Relaxed structures: C2/c BiO2(100) on Pmc21 AlInN2(010) [wurtzite (10-10)]

2 cells of BiO2(100) on 3 of AlInN2(010), with [001] along [001]; the film is strained by −3.5% and −4.5% in the plane and +3.5% along its normal. The learned potential PET-MAD placed the film on the substrate, for up to three pairs of terminations. DFT then relaxed up to 6 Å on each side of the interface, with the rest of the substrate held and the rest of the film rigid, and the same atoms of each slab alone.

The interface (24 Al, 32 Bi, 24 In, 48 N and 64 O atoms), relaxed in r2SCAN+rVV10:
192
Lattice="0 5.3682 0 -9.8641 0 0 0 0 60.48" pbc="T T F"
N -6.577 3.134 6.98
N -3.288 3.134 6.98
N 0 3.134 6.98
In -6.578 5.17 7.139
In -3.29 5.17 7.139
In -0.002 5.17 7.139
Al -8.22 2.661 7.763
Al -4.932 2.661 7.763
Al -1.644 2.661 7.763
N -8.222 0.783 8.002
N -4.934 0.783 8.002
N -1.646 0.783 8.002
N -8.221 3.475 9.528
N -4.933 3.475 9.528
N -1.645 3.475 9.528
Al -8.22 5.346 9.743
Al -4.932 5.346 9.743
Al -1.644 5.346 9.743
N -6.577 0.509 10.559
N -3.289 0.509 10.559
N -0.001 0.509 10.559
In -6.577 2.694 10.623
In -3.289 2.694 10.623
In -0.001 2.694 10.623
N -6.576 3.183 12.733
N -3.288 3.183 12.733
N 0 3.183 12.733
In -6.576 5.364 12.653
In -3.288 5.364 12.653
In 0 5.364 12.653
Al -8.22 2.673 13.597
Al -4.932 2.673 13.597
Al -1.644 2.673 13.597
N -8.22 0.796 13.749
N -4.932 0.796 13.749
N -1.644 0.796 13.749
N -8.22 3.481 15.293
N -4.932 3.481 15.293
N -1.644 3.481 15.293
Al -8.22 5.357 15.445
Al -4.932 5.357 15.445
Al -1.644 5.357 15.445
N -6.576 0.499 16.309
N -3.288 0.499 16.309
N 0 0.499 16.309
In -6.576 2.68 16.388
In -3.288 2.68 16.388
In 0 2.68 16.388
In -6.576 5.364 18.416
In -3.288 5.364 18.416
In 0 5.364 18.416
N -6.576 3.183 18.495
N -3.288 3.183 18.495
N 0 3.183 18.495
Al -8.22 2.673 19.359
Al -4.932 2.673 19.359
Al -1.644 2.673 19.359
N -8.22 0.796 19.511
N -4.932 0.796 19.511
N -1.644 0.796 19.511
N -8.22 3.481 21.055
N -4.932 3.481 21.055
N -1.644 3.481 21.055
Al -8.22 5.357 21.207
Al -4.932 5.357 21.207
Al -1.644 5.357 21.207
N -6.576 0.499 22.071
N -3.288 0.499 22.071
N 0 0.499 22.071
In -6.576 2.68 22.15
In -3.288 2.68 22.15
In 0 2.68 22.15
In 0 0.007 24.217
N -6.602 3.193 24.228
N -3.236 3.19 24.236
In -6.606 5.367 24.162
In -3.246 5.361 24.157
N -9.859 3.186 24.304
Al -4.922 2.691 25.018
N -4.919 0.827 25.13
Al -8.202 2.674 25.163
Al -1.638 2.671 25.18
N -8.216 0.792 25.318
N -1.653 0.786 25.343
N -4.915 3.53 26.642
Al -4.931 0.021 26.799
N -8.159 3.476 26.9
N -1.651 3.461 26.942
Al -8.155 5.368 27.051
Al -1.698 5.359 27.06
N -6.472 0.544 27.784
N -9.849 0.486 27.87
N -3.411 0.502 27.874
In -6.434 2.692 27.897
In -3.393 2.677 27.893
In -9.804 2.654 27.981
O -4.839 3.198 29.426
Bi -4.95 0.026 29.781
O -9.602 3.246 29.981
Bi -0.247 5.309 30.089
O -8.144 0.448 30.778
O -3.086 0.436 30.879
O -6.371 3.984 31.803
O -5.605 1.191 32.028
O -1.644 3.861 32.023
O -0.679 1.103 32.226
Bi -7.393 0.252 32.661
Bi -2.512 0.249 32.8
Bi -5.014 2.931 32.917
Bi -0.045 2.916 32.853
O -8.104 2.047 33.465
O -3.281 2 33.636
O -8.987 4.602 33.592
O -4.114 4.608 33.711
O -6.66 5.145 34.645
O -1.742 5.154 34.718
O -5.732 2.478 34.774
O -0.744 2.506 34.768
Bi -5.048 0.622 35.835
Bi -0.116 0.622 35.835
Bi -7.401 3.304 35.835
Bi -2.469 3.304 35.835
O -6.682 1.47 36.966
O -1.75 1.47 36.966
O -5.767 4.154 36.966
O -0.835 4.154 36.966
O -9.097 1.997 38.017
O -4.165 1.997 38.017
O -8.284 4.679 38.019
O -3.352 4.679 38.019
Bi -7.457 1.016 38.869
Bi -2.525 1.016 38.869
Bi -4.993 3.7 38.868
Bi -0.061 3.7 38.868
O -5.816 0.037 39.722
O -0.884 0.037 39.722
O -6.635 2.723 39.718
O -1.703 2.723 39.718
O -8.234 0.561 40.768
O -3.302 0.561 40.768
O -9.152 3.251 40.775
O -4.22 3.251 40.775
Bi -4.935 1.41 41.901
Bi -0.003 1.41 41.901
Bi -7.514 4.097 41.902
Bi -2.582 4.097 41.902
O -8.233 2.26 43.032
O -3.301 2.26 43.032
O -9.148 4.944 43.032
O -4.216 4.944 43.032
O -6.631 0.103 44.083
O -1.699 0.103 44.083
O -5.818 2.786 44.085
O -0.885 2.786 44.085
Bi -7.459 1.806 44.934
Bi -2.527 1.806 44.934
Bi -4.99 4.49 44.935
Bi -0.059 4.49 44.935
O -9.101 0.829 45.784
O -4.169 0.829 45.784
O -8.282 3.511 45.788
O -3.35 3.511 45.788
O -6.686 1.357 46.841
O -1.754 1.357 46.841
O -5.768 4.036 46.834
O -0.836 4.036 46.834
Bi -5.048 2.203 47.968
Bi -0.116 2.203 47.968
Bi -7.401 4.885 47.967
Bi -2.469 4.885 47.967
O -5.731 0.335 49.081
O -0.798 0.335 49.081
O -6.703 3.032 49.122
O -1.771 3.032 49.122
O -8.259 0.863 50.063
O -3.327 0.863 50.063
O -9.171 3.459 50.17
O -4.238 3.459 50.17
Bi -7.482 2.563 51.005
Bi -2.55 2.563 51.005
Bi -9.849 5.24 50.96
Bi -4.917 5.24 50.96
O -6.718 4.391 51.69
O -1.786 4.391 51.69
O -5.891 1.48 51.872
O -0.959 1.48 51.872
O -8.182 2.116 52.892
O -3.25 2.116 52.892
O -9.152 4.863 52.875
O -4.22 4.863 52.875
Bi -7.286 0.292 53.422
Bi -2.354 0.292 53.422

The strained slab of C2/c BiO2(100) alone (32 Bi and 64 O atoms), relaxed in r2SCAN+rVV10:
96
Lattice="0 5.3682 0 -9.8641 0 0 0 0 38.4" pbc="T T F"
Bi -5.15 5.155 7.7
Bi -0.218 5.155 7.7
O -8.231 0.591 8.246
O -3.3 0.592 8.246
O -9.193 3.331 8.222
O -4.262 3.331 8.222
O -6.543 3.971 9.246
O -1.611 3.972 9.246
O -5.741 1.067 9.41
O -0.809 1.067 9.41
Bi -7.527 0.207 10.148
Bi -2.595 0.207 10.148
Bi -4.956 2.878 10.101
Bi -0.024 2.878 10.101
O -8.211 1.977 10.946
O -3.279 1.978 10.946
O -9.12 4.583 11.03
O -4.188 4.583 11.03
O -5.747 2.42 11.987
O -0.815 2.42 11.987
O -6.711 5.115 12.028
O -1.779 5.115 12.028
Bi -5.046 0.572 13.135
Bi -0.114 0.572 13.135
Bi -7.399 3.254 13.134
Bi -2.467 3.254 13.134
O -6.68 1.419 14.266
O -1.748 1.419 14.266
O -5.765 4.104 14.266
O -0.833 4.104 14.266
O -9.095 1.946 15.316
O -4.163 1.946 15.316
O -8.282 4.629 15.318
O -3.35 4.629 15.318
Bi -7.455 0.966 16.168
Bi -2.523 0.966 16.168
Bi -4.991 3.65 16.167
Bi -0.059 3.65 16.167
O -6.633 2.672 17.017
O -1.701 2.672 17.017
O -5.814 5.355 17.021
O -0.882 5.355 17.021
O -8.232 0.511 18.068
O -3.3 0.511 18.068
O -9.15 3.201 18.074
O -4.218 3.201 18.074
Bi -4.934 1.36 19.201
Bi -0.001 1.36 19.201
Bi -7.512 4.047 19.201
Bi -2.58 4.047 19.201
O -8.231 2.21 20.332
O -3.299 2.21 20.332
O -9.146 4.894 20.332
O -4.214 4.894 20.332
O -6.629 0.053 21.382
O -1.697 0.053 21.382
O -5.816 2.736 21.384
O -0.884 2.736 21.384
Bi -7.457 1.756 22.233
Bi -2.525 1.756 22.233
Bi -4.989 4.44 22.234
Bi -0.057 4.44 22.234
O -9.099 0.779 23.084
O -4.167 0.779 23.084
O -8.28 3.461 23.087
O -3.348 3.461 23.087
O -6.684 1.307 24.14
O -1.752 1.307 24.14
O -5.766 3.986 24.134
O -0.834 3.986 24.134
Bi -5.046 2.153 25.267
Bi -0.114 2.153 25.267
Bi -7.399 4.835 25.267
Bi -2.467 4.835 25.267
O -5.729 0.284 26.38
O -0.797 0.284 26.38
O -6.701 2.982 26.421
O -1.769 2.982 26.421
O -8.257 0.813 27.362
O -3.325 0.813 27.362
O -9.169 3.409 27.47
O -4.237 3.409 27.47
Bi -7.48 2.513 28.304
Bi -2.548 2.513 28.304
Bi -9.847 5.19 28.259
Bi -4.915 5.19 28.259
O -6.716 4.341 28.989
O -1.784 4.341 28.989
O -5.889 1.43 29.171
O -0.957 1.43 29.171
O -8.18 2.066 30.191
O -3.248 2.066 30.191
O -9.15 4.813 30.175
O -4.218 4.813 30.175
Bi -7.284 0.242 30.721
Bi -2.352 0.242 30.721
